Relaxed structures from a DFT study of Mo on Co's site at the basal ⟨a⟩ edge dislocation in Co (P63/mmc)

They can include metastable forms and reference structures, such as a clean host or a free molecule. Learned potentials proposed many of the starting structures, and made any amorphous part.

The defect in the dipole's cell (Co743Mo, net moment 1229.8 μB), relaxed in RPBE with the first 502 atoms held:
744
Lattice="39.1538 0 0 0.0682 24.4975 2.1788 0 0 8.7151" pbc="T T T"
Co 9.427 5.296 0.511
Co 12.111 5.293 0.528
Co 6.728 5.303 0.561
Co 14.832 5.261 0.603
Co 19.924 0.987 0.742
Co 17.309 1.12 0.718
Co 14.694 1.227 0.691
Co 6.795 1.272 0.68
Co 9.428 1.291 0.673
Co 12.07 1.279 0.676
Co 25.227 4.828 0.71
Co 22.678 4.904 0.705
Co 20.113 5.01 0.694
Co 17.511 5.135 0.667
Co 25.126 0.775 0.777
Co 22.529 0.862 0.76
Co 5.88 9.446 0.857
Co 10.704 9.447 0.927
Co 8.297 9.457 0.914
Co 13.114 9.45 0.887
Co 8.098 3.301 1.234
Co 10.758 3.294 1.22
Co 16.056 3.208 1.316
Co 13.414 3.287 1.257
Co 24.245 15.09 1.342
Co 23.881 2.838 1.432
Co 21.295 2.939 1.408
Co 18.688 3.068 1.37
Co 24.046 6.899 1.417
Co 21.556 6.989 1.432
Co 24.162 10.996 1.392
Co 21.711 11.099 1.433
Co 21.816 15.221 1.413
Co 19.091 7.109 1.463
Co 16.668 7.256 1.538
Co 19.27 11.233 1.478
Co 16.831 11.371 1.524
Co 19.377 15.364 1.459
Co 2.073 15.455 1.482
Co 4.541 15.55 1.504
Co 16.923 15.485 1.489
Co 7.018 15.61 1.521
Co 9.498 15.634 1.53
Co 11.977 15.621 1.527
Co 14.454 15.571 1.511
Co 7.053 11.51 1.598
Co 9.497 11.519 1.625
Co 11.937 11.513 1.614
Co 14.385 11.471 1.573
Co 7.105 7.394 1.748
Co 14.284 7.38 1.679
Co 9.499 7.357 1.81
Co 11.901 7.366 1.789
Co 29.078 17.145 2.542
Co 26.68 17.123 2.584
Co 31.478 17.118 2.581
Co 8.084 5.301 2.708
Co 10.768 5.293 2.689
Co 13.466 5.29 2.739
Co 26.629 12.991 2.748
Co 24.3 17.139 2.715
Co 33.857 17.119 2.71
Co 16.184 5.202 2.819
Co 24.104 8.946 2.848
Co 24.179 13.047 2.793
Co 21.736 13.16 2.842
Co 21.909 17.282 2.842
Co 36.248 17.255 2.838
Co 23.828 0.813 2.948
Co 21.228 0.921 2.93
Co 18.617 1.054 2.909
Co 5.487 1.244 2.867
Co 16.001 1.18 2.883
Co 8.109 1.286 2.854
Co 10.75 1.288 2.852
Co 13.384 1.26 2.861
Co 23.953 4.862 2.887
Co 21.398 4.954 2.88
Co 18.818 5.07 2.862
Co 21.639 9.041 2.872
Co 19.189 9.169 2.905
Co 19.297 13.301 2.887
Co 16.854 13.429 2.932
Co 19.474 17.422 2.902
Co 38.682 17.392 2.898
Co 2 17.507 2.923
Co 17 17.535 2.927
Co 4.494 17.596 2.936
Co 14.507 17.618 2.94
Co 6.996 17.656 2.944
Co 9.501 17.681 2.947
Co 12.005 17.668 2.946
Co 1.774 21.559 2.94
Co 17.234 21.588 2.938
Co 4.356 21.657 2.92
Co 6.929 21.723 2.91
Co 12.077 21.736 2.91
Co 14.652 21.68 2.919
Co 9.502 21.751 2.907
Co 26.424 0.747 2.964
Co 16.754 9.315 2.956
Co 14.325 9.43 3.032
Co 4.591 13.5 2.958
Co 14.402 13.522 2.971
Co 7.047 13.562 2.987
Co 9.499 13.581 2.998
Co 11.949 13.57 2.994
Co 22.46 21.324 3.022
Co 35.703 21.3 3.024
Co 38.328 21.434 2.974
Co 19.834 21.465 2.972
Co 9.501 9.449 3.107
Co 7.091 9.462 3.068
Co 11.908 9.45 3.091
Co 25.101 21.222 3.082
Co 27.752 21.205 3.129
Co 30.413 21.201 3.13
Co 33.064 21.208 3.083
Co 6.774 3.299 3.437
Co 9.428 3.297 3.399
Co 12.088 3.293 3.412
Co 27.871 15.05 3.433
Co 17.375 3.14 3.523
Co 14.736 3.26 3.465
Co 25.459 15.054 3.483
Co 25.169 2.801 3.617
Co 22.59 2.884 3.6
Co 19.995 3.001 3.57
Co 22.799 6.94 3.602
Co 20.319 7.046 3.622
Co 22.936 11.042 3.591
Co 25.389 10.961 3.555
Co 20.49 11.164 3.634
Co 23.031 15.149 3.56
Co 20.598 15.294 3.617
Co 3.142 19.59 3.646
Co 15.861 19.616 3.647
Co 5.689 19.667 3.643
Co 8.231 19.712 3.642
Co 10.772 19.718 3.642
Co 13.314 19.685 3.644
Co 21.213 23.411 3.63
Co 18.601 23.545 3.607
Co 3.012 23.633 3.595
Co 5.606 23.722 3.579
Co 13.402 23.739 3.573
Co 15.998 23.662 3.589
Co 8.2 23.768 3.565
Co 10.802 23.773 3.561
Co 17.873 7.18 3.671
Co 18.051 11.304 3.68
Co 15.61 11.429 3.727
Co 18.152 15.428 3.654
Co 3.305 15.506 3.672
Co 15.69 15.533 3.68
Co 5.779 15.585 3.692
Co 8.258 15.627 3.706
Co 10.738 15.632 3.709
Co 13.216 15.601 3.699
Co 34.491 19.244 3.732
Co 23.664 19.266 3.73
Co 21.01 19.397 3.677
Co 37.147 19.369 3.677
Co 0.583 19.487 3.654
Co 18.421 19.517 3.656
Co 26.449 23.228 3.676
Co 29.087 23.209 3.681
Co 23.829 23.294 3.657
Co 15.473 7.331 3.782
Co 5.828 11.487 3.755
Co 8.277 11.519 3.794
Co 10.717 11.517 3.803
Co 13.16 11.499 3.775
Co 26.388 19.205 3.81
Co 29.078 19.205 3.846
Co 31.767 19.197 3.812
Co 13.095 7.382 3.925
Co 8.299 7.373 3.97
Co 10.701 7.354 3.988
Co 27.876 17.14 4.731
Co 30.28 17.137 4.73
Co 25.489 17.111 4.819
Co 32.668 17.101 4.815
Co 6.728 5.302 4.919
Co 9.427 5.296 4.868
Co 12.111 5.294 4.886
Co 25.404 13.011 4.948
Co 14.694 1.227 5.049
Co 6.795 1.272 5.037
Co 9.428 1.291 5.031
Co 12.07 1.279 5.034
Co 17.511 5.135 5.024
Co 14.831 5.261 4.96
Co 25.342 8.911 5.017
Co 22.87 8.989 5.038
Co 22.956 13.097 4.997
Co 20.517 13.23 5.044
Co 23.109 17.205 4.966
Co 35.048 17.182 4.961
Co 25.126 0.775 5.135
Co 22.529 0.862 5.118
Co 19.924 0.987 5.099
Co 17.309 1.12 5.075
Co 25.227 4.828 5.067
Co 22.678 4.904 5.063
Co 20.113 5.01 5.052
Co 20.412 9.102 5.065
Co 17.97 9.241 5.106
Co 18.077 13.368 5.088
Co 15.628 13.481 5.131
Co 37.459 17.326 5.054
Co 20.697 17.355 5.057
Co 0.76 17.452 5.092
Co 18.241 17.482 5.096
Co 3.245 17.555 5.109
Co 5.744 17.63 5.119
Co 13.257 17.647 5.123
Co 15.755 17.58 5.113
Co 8.248 17.673 5.125
Co 10.753 17.679 5.126
Co 0.477 21.499 5.134
Co 18.531 21.53 5.132
Co 3.067 21.612 5.108
Co 15.941 21.639 5.106
Co 5.642 21.695 5.093
Co 8.215 21.742 5.087
Co 10.789 21.749 5.087
Co 13.364 21.713 5.092
Co 5.88 9.446 5.214
Co 15.539 9.382 5.171
Co 13.114 9.45 5.245
Co 5.819 13.536 5.153
Co 8.274 13.576 5.174
Co 10.724 13.579 5.176
Co 13.175 13.552 5.164
Co 34.384 21.243 5.232
Co 23.78 21.263 5.231
Co 21.144 21.395 5.174
Co 37.018 21.367 5.176
Co 10.704 9.447 5.285
Co 8.297 9.457 5.272
Co 26.425 21.207 5.288
Co 29.083 21.204 5.315
Co 31.741 21.198 5.289
Co 8.099 3.301 5.591
Co 10.759 3.294 5.577
Co 13.414 3.287 5.615
Co 26.667 15.046 5.632
Co 29.075 15.052 5.604
Co 18.688 3.068 5.727
Co 16.056 3.208 5.674
Co 24.162 10.996 5.749
Co 24.245 15.089 5.7
Co 6.902 23.75 5.75
Co 9.5 23.775 5.739
Co 12.103 23.761 5.744
Co 23.881 2.838 5.789
Co 21.295 2.939 5.766
Co 24.046 6.899 5.774
Co 21.556 6.989 5.789
Co 19.091 7.109 5.82
Co 21.711 11.099 5.791
Co 19.27 11.233 5.835
Co 21.816 15.221 5.771
Co 19.377 15.364 5.816
Co 2.073 15.455 5.839
Co 16.923 15.485 5.847
Co 38.447 19.429 5.842
Co 1.865 19.542 5.828
Co 19.71 19.459 5.843
Co 4.416 19.633 5.823
Co 17.138 19.57 5.829
Co 6.96 19.694 5.821
Co 9.501 19.72 5.82
Co 12.043 19.706 5.822
Co 14.587 19.655 5.824
Co 22.522 23.348 5.822
Co 25.137 23.254 5.847
Co 19.906 23.478 5.797
Co 17.298 23.608 5.777
Co 4.309 23.683 5.766
Co 14.7 23.706 5.76
Co 16.668 7.256 5.895
Co 16.831 11.371 5.882
Co 14.385 11.471 5.93
Co 4.541 15.55 5.861
Co 7.018 15.61 5.879
Co 9.498 15.634 5.888
Co 11.977 15.621 5.884
Co 14.454 15.571 5.869
Co 22.325 19.331 5.877
Co 35.831 19.305 5.878
Co 27.766 23.214 5.859
Co 14.284 7.38 6.036
Co 7.053 11.51 5.956
Co 9.497 11.519 5.982
Co 11.937 11.513 5.972
Co 25.026 19.218 5.951
Co 27.737 19.205 6.015
Co 30.42 19.202 6.016
Co 33.129 19.204 5.953
Co 7.105 7.393 6.106
Co 11.901 7.366 6.147
Co 9.498 7.357 6.167
Co 26.68 17.123 6.941
Co 29.078 17.146 6.9
Co 31.477 17.117 6.939
Co 10.768 5.293 7.047
Co 8.084 5.301 7.065
Co 13.467 5.29 7.097
Co 26.629 12.991 7.106
Co 24.3 17.137 7.073
Co 33.857 17.12 7.067
Co 5.487 1.244 7.225
Co 16.001 1.18 7.24
Co 8.109 1.286 7.211
Co 10.75 1.288 7.21
Co 13.385 1.26 7.218
Co 23.953 4.862 7.244
Co 21.398 4.954 7.237
Co 18.818 5.07 7.22
Co 16.184 5.202 7.176
Co 24.104 8.946 7.205
Co 21.639 9.041 7.229
Co 24.179 13.047 7.151
Co 21.736 13.16 7.199
Co 19.297 13.3 7.245
Co 21.909 17.282 7.2
Co 36.248 17.255 7.195
Co 26.424 0.747 7.322
Co 23.828 0.813 7.305
Co 21.228 0.921 7.288
Co 18.617 1.054 7.266
Co 19.189 9.169 7.262
Co 16.754 9.314 7.314
Co 16.854 13.429 7.289
Co 4.591 13.5 7.315
Co 14.402 13.522 7.328
Co 7.047 13.562 7.345
Co 19.474 17.422 7.259
Co 38.682 17.392 7.256
Co 2 17.507 7.28
Co 17.001 17.535 7.285
Co 4.494 17.596 7.293
Co 14.507 17.618 7.297
Co 6.996 17.656 7.302
Co 9.501 17.681 7.305
Co 12.005 17.668 7.304
Co 38.328 21.434 7.332
Co 19.834 21.465 7.33
Co 1.774 21.558 7.298
Co 17.234 21.588 7.296
Co 4.356 21.658 7.278
Co 6.929 21.723 7.268
Co 12.077 21.736 7.267
Co 14.652 21.68 7.276
Co 9.502 21.751 7.265
Co 14.325 9.43 7.389
Co 7.091 9.461 7.426
Co 11.908 9.45 7.449
Co 9.499 13.581 7.356
Co 11.949 13.57 7.351
Co 25.101 21.222 7.439
Co 33.064 21.208 7.441
Co 22.461 21.324 7.38
Co 35.703 21.3 7.382
Co 9.501 9.449 7.464
Co 27.753 21.205 7.486
Co 30.413 21.201 7.487
Co 6.773 3.299 7.794
Co 9.428 3.296 7.756
Co 12.088 3.293 7.769
Co 14.736 3.26 7.823
Co 25.459 15.055 7.841
Co 27.871 15.051 7.79
Co 19.995 3.001 7.927
Co 17.375 3.14 7.881
Co 22.936 11.042 7.948
Co 25.389 10.961 7.912
Co 23.031 15.149 7.917
Co 5.605 23.722 7.937
Co 13.402 23.739 7.93
Co 15.998 23.662 7.947
Co 8.2 23.768 7.922
Co 10.802 23.773 7.919
Co 25.169 2.801 7.975
Co 22.59 2.884 7.958
Co 22.799 6.94 7.959
Co 20.319 7.046 7.98
Co 17.873 7.18 8.028
Co 20.49 11.164 7.992
Co 18.051 11.304 8.037
Co 20.598 15.294 7.975
Co 18.152 15.428 8.011
Co 3.305 15.506 8.03
Co 15.69 15.532 8.037
Co 5.779 15.585 8.049
Co 21.01 19.397 8.035
Co 37.147 19.368 8.035
Co 0.583 19.487 8.012
Co 18.421 19.517 8.013
Co 3.142 19.59 8.003
Co 15.861 19.616 8.005
Co 5.689 19.667 8
Co 8.231 19.712 7.999
Co 10.772 19.718 8
Co 13.314 19.685 8.001
Co 26.449 23.228 8.033
Co 29.087 23.209 8.039
Co 23.829 23.294 8.014
Co 21.214 23.411 7.987
Co 18.601 23.545 7.965
Co 3.012 23.633 7.953
Co 15.473 7.33 8.139
Co 15.61 11.429 8.085
Co 5.828 11.487 8.112
Co 13.16 11.5 8.132
Co 8.258 15.627 8.063
Co 10.738 15.632 8.067
Co 13.216 15.601 8.056
Co 34.491 19.245 8.09
Co 23.664 19.265 8.088
Co 8.276 11.519 8.152
Co 10.717 11.517 8.16
Co 26.389 19.205 8.168
Co 29.079 19.205 8.204
Co 31.768 19.196 8.169
Co 8.298 7.372 8.327
Co 10.701 7.354 8.346
Co 13.095 7.382 8.282
Co 27.876 17.14 9.089
Co 30.281 17.137 9.088
Co 25.489 17.112 9.176
Co 32.668 17.101 9.172
Co 25.404 13.012 9.306
Co 23.109 17.205 9.323
Co 35.048 17.182 9.318
Co 25.342 8.911 9.374
Co 22.87 8.989 9.395
Co 20.412 9.102 9.423
Co 22.956 13.097 9.354
Co 20.517 13.23 9.401
Co 18.077 13.368 9.446
Co 37.459 17.326 9.411
Co 20.697 17.355 9.415
Co 0.76 17.452 9.449
Co 5.642 21.695 9.45
Co 8.215 21.742 9.444
Co 10.789 21.749 9.444
Co 13.364 21.713 9.449
Co 17.97 9.241 9.464
Co 15.539 9.382 9.529
Co 5.819 13.536 9.511
Co 15.628 13.481 9.489
Co 8.274 13.576 9.531
Co 10.724 13.579 9.534
Co 13.175 13.551 9.521
Co 18.241 17.482 9.453
Co 3.245 17.555 9.466
Co 5.744 17.63 9.477
Co 13.257 17.647 9.48
Co 15.755 17.58 9.471
Co 8.248 17.673 9.482
Co 10.753 17.679 9.484
Co 21.144 21.395 9.532
Co 37.018 21.367 9.533
Co 0.477 21.499 9.492
Co 18.531 21.53 9.49
Co 3.066 21.612 9.465
Co 15.941 21.639 9.463
Co 26.425 21.207 9.645
Co 31.741 21.198 9.647
Co 34.384 21.243 9.589
Co 23.78 21.263 9.588
Co 29.083 21.204 9.672
Co 26.667 15.047 9.99
Co 29.075 15.052 9.961
Co 17.298 23.608 10.134
Co 4.309 23.683 10.124
Co 6.902 23.75 10.108
Co 14.7 23.706 10.117
Co 9.5 23.776 10.097
Co 12.103 23.761 10.102
Co 22.325 19.33 10.234
Co 35.831 19.305 10.236
Co 38.447 19.429 10.2
Co 1.865 19.542 10.185
Co 19.71 19.459 10.2
Co 4.416 19.632 10.18
Co 17.138 19.57 10.187
Co 6.96 19.694 10.178
Co 9.501 19.72 10.178
Co 12.043 19.706 10.179
Co 14.587 19.655 10.181
Co 27.766 23.214 10.216
Co 22.522 23.348 10.18
Co 25.137 23.254 10.204
Co 19.906 23.478 10.154
Co 25.026 19.219 10.308
Co 33.129 19.204 10.31
Co 27.738 19.205 10.373
Co 30.42 19.201 10.373
Co 4.012 5.225 0.643
Co 38.117 0.953 0.749
Co 1.569 1.085 0.726
Co 4.181 1.201 0.701
Co 27.768 4.785 0.712
Co 30.308 4.78 0.713
Co 32.86 4.827 0.71
Co 35.396 4.859 0.747
Co 37.941 4.992 0.703
Co 1.38 5.099 0.687
Co 27.724 0.73 0.792
Co 30.326 0.726 0.793
Co 32.921 0.758 0.782
Co 35.515 0.841 0.766
Co 2.817 3.166 1.347
Co 5.453 3.277 1.288
Co 29.029 2.747 1.448
Co 26.456 2.773 1.444
Co 31.602 2.768 1.448
Co 34.17 2.813 1.444
Co 36.763 2.904 1.427
Co 0.198 3.035 1.393
Co 26.543 6.84 1.41
Co 29.042 6.818 1.408
Co 31.542 6.833 1.412
Co 39.048 7.076 1.447
Co 26.615 10.937 1.365
Co 29.064 10.919 1.357
Co 31.514 10.926 1.364
Co 33.966 10.988 1.393
Co 36.432 11.081 1.43
Co 36.335 15.194 1.408
Co 34.036 6.885 1.459
Co 36.578 6.968 1.468
Co 2.335 7.208 1.496
Co 38.875 11.196 1.466
Co 2.161 11.333 1.507
Co 38.774 15.333 1.453
Co 4.73 7.351 1.605
Co 4.603 11.449 1.552
Co 29.07 12.981 2.729
Co 31.511 12.983 2.746
Co 2.688 5.162 2.848
Co 5.366 5.279 2.782
Co 26.579 8.887 2.83
Co 29.056 8.865 2.823
Co 31.536 8.881 2.829
Co 33.963 13.031 2.794
Co 36.407 13.135 2.84
Co 36.814 0.894 2.938
Co 0.266 1.019 2.915
Co 2.876 1.147 2.892
Co 26.496 4.802 2.889
Co 29.037 4.778 2.891
Co 31.577 4.794 2.89
Co 34.119 4.846 2.906
Co 36.676 4.93 2.902
Co 0.086 5.04 2.875
Co 34.014 8.934 2.86
Co 36.492 9.021 2.88
Co 38.948 9.136 2.892
Co 2.237 9.27 2.932
Co 38.848 13.267 2.879
Co 2.139 13.396 2.918
Co 29.024 0.723 2.973
Co 31.624 0.738 2.966
Co 34.22 0.795 2.954
Co 4.667 9.403 2.996
Co 30.278 15.047 3.431
Co 4.134 3.23 3.497
Co 27.84 10.924 3.537
Co 30.289 10.921 3.537
Co 32.69 15.043 3.481
Co 27.742 2.755 3.625
Co 30.316 2.75 3.627
Co 32.887 2.785 3.624
Co 35.465 2.866 3.611
Co 38.054 2.967 3.59
Co 1.505 3.098 3.55
Co 27.792 6.824 3.587
Co 30.292 6.821 3.587
Co 25.293 6.865 3.591
Co 32.79 6.855 3.597
Co 35.309 6.922 3.608
Co 37.815 7.02 3.617
Co 1.119 7.14 3.644
Co 32.741 10.953 3.554
Co 35.2 11.02 3.587
Co 37.653 11.137 3.626
Co 35.12 15.128 3.555
Co 37.553 15.265 3.612
Co 0.845 15.396 3.647
Co 36.955 23.382 3.637
Co 0.411 23.51 3.614
Co 3.538 7.281 3.719
Co 0.941 11.266 3.664
Co 3.381 11.396 3.708
Co 31.725 23.217 3.678
Co 34.343 23.274 3.662
Co 5.919 7.396 3.86
Co 27.85 12.983 4.913
Co 30.289 12.981 4.911
Co 32.734 13.002 4.947
Co 1.383 5.099 5.043
Co 4.014 5.225 4.999
Co 27.817 8.872 5.003
Co 30.294 8.87 5.003
Co 32.77 8.904 5.017
Co 35.186 13.079 4.995
Co 37.629 13.202 5.039
Co 27.723 0.73 5.149
Co 30.324 0.725 5.15
Co 32.921 0.758 5.139
Co 35.516 0.837 5.124
Co 38.118 0.953 5.106
Co 1.571 1.084 5.083
Co 4.182 1.201 5.058
Co 27.766 4.784 5.069
Co 30.305 4.78 5.07
Co 32.841 4.813 5.07
Co 35.395 4.893 5.088
Co 37.962 4.982 5.062
Co 35.254 8.962 5.053
Co 37.726 9.077 5.058
Co 1.019 9.202 5.089
Co 3.453 9.341 5.139
Co 0.917 13.334 5.077
Co 3.364 13.453 5.117
Co 5.453 3.277 5.646
Co 31.482 15.041 5.63
Co 2.818 3.165 5.704
Co 34.032 6.884 5.747
Co 26.614 10.938 5.722
Co 29.064 10.92 5.714
Co 31.515 10.931 5.723
Co 33.972 10.989 5.742
Co 33.904 15.072 5.696
Co 29.029 2.746 5.805
Co 26.455 2.772 5.801
Co 31.603 2.763 5.807
Co 34.177 2.811 5.791
Co 36.757 2.904 5.775
Co 0.199 3.031 5.752
Co 26.542 6.84 5.767
Co 29.041 6.818 5.764
Co 31.538 6.833 5.768
Co 36.582 6.971 5.758
Co 39.051 7.077 5.806
Co 36.427 11.083 5.781
Co 38.874 11.2 5.825
Co 36.335 15.195 5.766
Co 38.775 15.334 5.81
Co 35.649 23.322 5.828
Co 38.261 23.446 5.803
Co 1.713 23.574 5.783
Co 2.336 7.208 5.851
Co 2.161 11.334 5.864
Co 4.603 11.449 5.91
Co 30.408 23.209 5.859
Co 33.036 23.239 5.851
Co 4.731 7.352 5.962
Co 5.365 5.28 7.14
Co 29.069 12.982 7.086
Co 31.511 12.985 7.104
Co 33.962 13.03 7.15
Co 2.876 1.146 7.25
Co 26.495 4.801 7.247
Co 29.033 4.777 7.248
Co 34.093 4.818 7.238
Co 36.702 4.905 7.236
Co 0.093 5.039 7.236
Co 2.69 5.161 7.205
Co 26.578 8.888 7.188
Co 29.053 8.866 7.18
Co 31.527 8.883 7.189
Co 33.994 8.957 7.194
Co 36.508 9.045 7.217
Co 36.408 13.133 7.196
Co 38.849 13.268 7.237
Co 29.024 0.722 7.33
Co 31.623 0.736 7.323
Co 34.218 0.796 7.31
Co 36.814 0.896 7.294
Co 0.266 1.017 7.273
Co 31.568 4.791 7.251
Co 38.956 9.138 7.253
Co 2.24 9.272 7.289
Co 2.139 13.397 7.276
Co 4.668 9.404 7.354
Co 30.278 15.047 7.789
Co 32.691 15.043 7.838
Co 1.507 3.096 7.909
Co 4.135 3.23 7.855
Co 27.788 6.824 7.944
Co 30.282 6.82 7.944
Co 25.292 6.865 7.949
Co 32.758 6.854 7.949
Co 27.839 10.925 7.895
Co 30.286 10.922 7.895
Co 32.738 10.958 7.915
Co 35.199 11.012 7.946
Co 35.12 15.126 7.913
Co 30.314 2.748 7.985
Co 27.741 2.754 7.983
Co 32.883 2.779 7.987
Co 35.465 2.872 7.97
Co 38.059 2.961 7.952
Mo 35.306 6.915 7.964
Co 37.846 7.02 7.972
Co 1.131 7.14 8.001
Co 37.655 11.141 7.987
Co 0.943 11.267 8.022
Co 37.553 15.265 7.969
Co 0.845 15.396 8.005
Co 31.724 23.216 8.036
Co 34.342 23.274 8.02
Co 36.956 23.381 7.994
Co 0.412 23.509 7.971
Co 3.542 7.28 8.076
Co 3.382 11.397 8.065
Co 5.921 7.397 8.218
Co 27.85 12.983 9.27
Co 30.29 12.979 9.27
Co 32.736 13.001 9.305
Co 27.818 8.871 9.361
Co 30.297 8.869 9.361
Co 32.786 8.891 9.372
Co 35.254 8.999 9.425
Co 37.712 9.062 9.413
Co 1.016 9.201 9.446
Co 35.186 13.075 9.352
Co 37.628 13.202 9.396
Co 0.916 13.333 9.435
Co 3.451 9.339 9.497
Co 3.364 13.453 9.475
Co 31.482 15.04 9.988
Co 33.905 15.072 10.053
Co 1.713 23.574 10.141
Co 30.408 23.208 10.217
Co 33.036 23.239 10.208
Co 35.649 23.323 10.186
Co 38.261 23.446 10.161
